Relaxed surfaces of Mg2Pt2SiGe (P21/m)

Miller indices refer to the conventional cell with roughly a = 6.5 Å, b = 4.0 Å, c = 7.7 Å, beta = 89.9°. A slab's termination, or an adsorbate's site, needn't be the most stable one. Unless it was free, the lattice is the bulk crystal's, which may come from another functional.

A (100) slab (4 Ge, 8 Mg, 8 Pt and 4 Si atoms), relaxed in RPBE:
24
Lattice="4.0259 0 0 0 7.8282 0 0 0 27.126" pbc="T T F"
Mg 3.019 6.555 7.497
Ge 3.019 3.548 8.006
Pt 1.006 5.128 8.49
Pt 3.019 1.052 8.955
Si 1.006 7.501 9.245
Mg 1.006 2.685 10.041
Mg 3.019 5.275 10.487
Si 3.019 0.478 11.324
Pt 1.006 6.914 11.675
Pt 3.019 2.8 12.076
Ge 1.006 4.44 12.501
Mg 1.006 1.353 13.351
Mg 3.019 6.576 13.775
Ge 3.019 3.489 14.625
Pt 1.006 5.129 15.05
Pt 3.019 1.015 15.451
Si 1.006 7.451 15.802
Mg 1.006 2.654 16.639
Mg 3.019 5.244 17.085
Si 3.019 0.428 17.881
Pt 1.006 6.877 18.17
Pt 3.019 2.8 18.636
Ge 1.006 4.381 19.12
Mg 1.006 1.374 19.629

A (100) slab with H added as an adsorbate (8 Ge, 1 H, 16 Mg, 16 Pt and 8 Si atoms), relaxed in RPBE with the first 34 atoms held:
49
Lattice="-8.0517 0 0 -4.0259 -7.8282 0 0 0 27.126" pbc="T T F"
Mg -5.032 -1.274 6.247
Mg -1.006 -1.274 6.247
Ge -9.058 -4.281 6.756
Ge -5.032 -4.281 6.756
Pt -7.045 -2.7 7.24
Pt -3.019 -2.7 7.24
Pt -9.058 -6.776 7.705
Pt -5.032 -6.776 7.705
Si -7.045 -0.327 7.995
Si -3.019 -0.327 7.995
Mg -7.045 -5.143 8.791
Mg -3.019 -5.143 8.791
Mg -9.058 -2.553 9.237
Mg -5.032 -2.553 9.237
Si -9.058 -7.35 10.074
Si -5.032 -7.35 10.074
Pt -7.045 -0.915 10.425
Pt -3.019 -0.915 10.425
Pt -9.058 -5.028 10.826
Pt -5.032 -5.028 10.826
Ge -7.045 -3.388 11.251
Ge -3.019 -3.388 11.251
Mg -11.071 -6.476 12.101
Mg -7.045 -6.476 12.101
Mg -5.032 -1.252 12.525
Mg -1.006 -1.252 12.525
Ge -9.058 -4.339 13.375
Ge -5.032 -4.339 13.375
Pt -7.045 -2.7 13.8
Pt -3.019 -2.7 13.8
Pt -9.058 -6.813 14.201
Pt -5.032 -6.813 14.201
Si -7.045 -0.377 14.552
Si -3.019 -0.377 14.552
Mg -7.045 -5.172 15.38
Mg -3.019 -5.178 15.384
Mg -9.077 -2.621 15.871
Mg -5.013 -2.621 15.871
Si -9.059 -7.449 16.614
Si -5.032 -7.449 16.614
Pt -7.045 -1.013 16.899
Pt -3.019 -0.976 16.914
Pt -9.077 -5.081 17.329
Pt -5.014 -5.081 17.329
Ge -7.045 -3.502 17.899
Ge -3.019 -3.425 17.971
Mg -7.045 -6.472 18.342
Mg -11.071 -6.529 18.353
H -3.019 -3.355 19.551

A (100) slab with H added as an adsorbate (8 Ge, 1 H, 16 Mg, 16 Pt and 8 Si atoms), relaxed in RPBE with the first 34 atoms held:
49
Lattice="-8.0517 0 0 -4.0259 -7.8282 0 0 0 27.126" pbc="T T F"
Mg -5.032 -1.274 6.247
Mg -1.006 -1.274 6.247
Ge -9.058 -4.281 6.756
Ge -5.032 -4.281 6.756
Pt -7.045 -2.7 7.24
Pt -3.019 -2.7 7.24
Pt -9.058 -6.776 7.705
Pt -5.032 -6.776 7.705
Si -7.045 -0.327 7.995
Si -3.019 -0.327 7.995
Mg -7.045 -5.143 8.791
Mg -3.019 -5.143 8.791
Mg -9.058 -2.553 9.237
Mg -5.032 -2.553 9.237
Si -9.058 -7.35 10.074
Si -5.032 -7.35 10.074
Pt -7.045 -0.915 10.425
Pt -3.019 -0.915 10.425
Pt -9.058 -5.028 10.826
Pt -5.032 -5.028 10.826
Ge -7.045 -3.388 11.251
Ge -3.019 -3.388 11.251
Mg -11.071 -6.476 12.101
Mg -7.045 -6.476 12.101
Mg -5.032 -1.252 12.525
Mg -1.006 -1.252 12.525
Ge -9.058 -4.339 13.375
Ge -5.032 -4.339 13.375
Pt -7.045 -2.7 13.8
Pt -3.019 -2.7 13.8
Pt -9.058 -6.813 14.201
Pt -5.032 -6.813 14.201
Si -7.045 -0.377 14.552
Si -3.019 -0.377 14.552
Mg -7.045 -5.137 15.41
Mg -3.019 -5.131 15.395
Mg -9.124 -2.455 15.839
Mg -4.966 -2.455 15.839
Si -9.07 -7.272 16.633
Si -5.02 -7.272 16.633
Pt -7.045 -0.864 16.937
Pt -3.019 -0.729 17.102
Pt -9.051 -4.919 17.399
Pt -5.04 -4.919 17.399
Ge -7.045 -3.34 17.847
Ge -3.019 -3.406 17.875
Mg -11.071 -6.358 18.399
Mg -7.045 -6.285 18.514
H -3.019 -0.537 18.8

A (100) slab with H added as an adsorbate (8 Ge, 1 H, 16 Mg, 16 Pt and 8 Si atoms), relaxed in RPBE with the first 34 atoms held:
49
Lattice="-8.0517 0 0 -4.0259 -7.8282 0 0 0 27.126" pbc="T T F"
Mg -5.032 -1.274 6.247
Mg -1.006 -1.274 6.247
Ge -9.058 -4.281 6.756
Ge -5.032 -4.281 6.756
Pt -7.045 -2.7 7.24
Pt -3.019 -2.7 7.24
Pt -9.058 -6.776 7.705
Pt -5.032 -6.776 7.705
Si -7.045 -0.327 7.995
Si -3.019 -0.327 7.995
Mg -7.045 -5.143 8.791
Mg -3.019 -5.143 8.791
Mg -9.058 -2.553 9.237
Mg -5.032 -2.553 9.237
Si -9.058 -7.35 10.074
Si -5.032 -7.35 10.074
Pt -7.045 -0.915 10.425
Pt -3.019 -0.915 10.425
Pt -9.058 -5.028 10.826
Pt -5.032 -5.028 10.826
Ge -7.045 -3.388 11.251
Ge -3.019 -3.388 11.251
Mg -11.071 -6.476 12.101
Mg -7.045 -6.476 12.101
Mg -5.032 -1.252 12.525
Mg -1.006 -1.252 12.525
Ge -9.058 -4.339 13.375
Ge -5.032 -4.339 13.375
Pt -7.045 -2.7 13.8
Pt -3.019 -2.7 13.8
Pt -9.058 -6.813 14.201
Pt -5.032 -6.813 14.201
Si -7.045 -0.377 14.552
Si -3.019 -0.377 14.552
Mg -7.011 -5.172 15.428
Mg -3.054 -5.173 15.432
Mg -9.059 -2.577 15.807
Mg -5.03 -2.607 15.876
Si -9.059 -7.405 16.632
Si -5.033 -7.396 16.601
Pt -7.053 -0.948 16.923
Pt -3.011 -0.944 16.928
Pt -9.062 -5.017 17.375
Pt -5.034 -5.038 17.604
Ge -7.091 -3.401 17.877
Ge -2.967 -3.395 17.885
Mg -11.022 -6.49 18.414
Mg -7.094 -6.482 18.413
H -4.997 -5.687 19.168

A (100) slab with CH3 added as an adsorbate (1 C, 8 Ge, 3 H, 16 Mg, 16 Pt and 8 Si atoms), relaxed in RPBE with the first 34 atoms held:
52
Lattice="-8.0517 0 0 -4.0259 -7.8282 0 0 0 27.126" pbc="T T F"
Mg -5.032 -1.274 6.247
Mg -1.006 -1.274 6.247
Ge -9.058 -4.281 6.756
Ge -5.032 -4.281 6.756
Pt -7.045 -2.7 7.24
Pt -3.019 -2.7 7.24
Pt -9.058 -6.776 7.705
Pt -5.032 -6.776 7.705
Si -7.045 -0.327 7.995
Si -3.019 -0.327 7.995
Mg -7.045 -5.143 8.791
Mg -3.019 -5.143 8.791
Mg -9.058 -2.553 9.237
Mg -5.032 -2.553 9.237
Si -9.058 -7.35 10.074
Si -5.032 -7.35 10.074
Pt -7.045 -0.915 10.425
Pt -3.019 -0.915 10.425
Pt -9.058 -5.028 10.826
Pt -5.032 -5.028 10.826
Ge -7.045 -3.388 11.251
Ge -3.019 -3.388 11.251
Mg -11.071 -6.476 12.101
Mg -7.045 -6.476 12.101
Mg -5.032 -1.252 12.525
Mg -1.006 -1.252 12.525
Ge -9.058 -4.339 13.375
Ge -5.032 -4.339 13.375
Pt -7.045 -2.7 13.8
Pt -3.019 -2.7 13.8
Pt -9.058 -6.813 14.201
Pt -5.032 -6.813 14.201
Si -7.045 -0.377 14.552
Si -3.019 -0.377 14.552
Mg -7.045 -5.179 15.388
Mg -3.02 -5.172 15.39
Mg -9.03 -2.629 15.882
Mg -5.061 -2.629 15.883
Si -9.055 -7.448 16.61
Si -5.035 -7.447 16.61
Pt -7.046 -0.968 16.914
Pt -3.019 -1.031 16.889
Pt -9.018 -5.077 17.344
Pt -5.073 -5.076 17.346
Ge -3.019 -3.514 17.904
Ge -7.045 -3.405 18.029
Mg -7.046 -6.57 18.349
Mg -11.071 -6.458 18.34
C -7.05 -3.168 20.046
H -7.951 -2.603 20.322
H -6.152 -2.6 20.326
H -7.049 -4.129 20.577

A (100) slab with CH3 added as an adsorbate (1 C, 8 Ge, 3 H, 16 Mg, 16 Pt and 8 Si atoms), relaxed in RPBE with the first 34 atoms held:
52
Lattice="-8.0517 0 0 -4.0259 -7.8282 0 0 0 27.126" pbc="T T F"
Mg -5.032 -1.274 6.247
Mg -1.006 -1.274 6.247
Ge -9.058 -4.281 6.756
Ge -5.032 -4.281 6.756
Pt -7.045 -2.7 7.24
Pt -3.019 -2.7 7.24
Pt -9.058 -6.776 7.705
Pt -5.032 -6.776 7.705
Si -7.045 -0.327 7.995
Si -3.019 -0.327 7.995
Mg -7.045 -5.143 8.791
Mg -3.019 -5.143 8.791
Mg -9.058 -2.553 9.237
Mg -5.032 -2.553 9.237
Si -9.058 -7.35 10.074
Si -5.032 -7.35 10.074
Pt -7.045 -0.915 10.425
Pt -3.019 -0.915 10.425
Pt -9.058 -5.028 10.826
Pt -5.032 -5.028 10.826
Ge -7.045 -3.388 11.251
Ge -3.019 -3.388 11.251
Mg -11.071 -6.476 12.101
Mg -7.045 -6.476 12.101
Mg -5.032 -1.252 12.525
Mg -1.006 -1.252 12.525
Ge -9.058 -4.339 13.375
Ge -5.032 -4.339 13.375
Pt -7.045 -2.7 13.8
Pt -3.019 -2.7 13.8
Pt -9.058 -6.813 14.201
Pt -5.032 -6.813 14.201
Si -7.045 -0.377 14.552
Si -3.019 -0.377 14.552
Mg -7.044 -5.165 15.403
Mg -3.019 -5.195 15.412
Mg -9.062 -2.533 15.825
Mg -5.026 -2.534 15.826
Si -9.081 -7.343 16.663
Si -5.005 -7.343 16.666
Pt -7.043 -0.919 16.913
Pt -3.018 -0.881 16.935
Pt -9.095 -4.969 17.345
Pt -4.99 -4.97 17.351
Ge -7.043 -3.417 17.894
Ge -3.018 -3.379 17.865
Mg -7.045 -6.371 18.389
Mg -11.065 -6.484 18.79
C -11.033 -6.912 20.878
H -11.79 -7.666 21.153
H -10.055 -7.308 21.196
H -3.18 -6.005 21.47
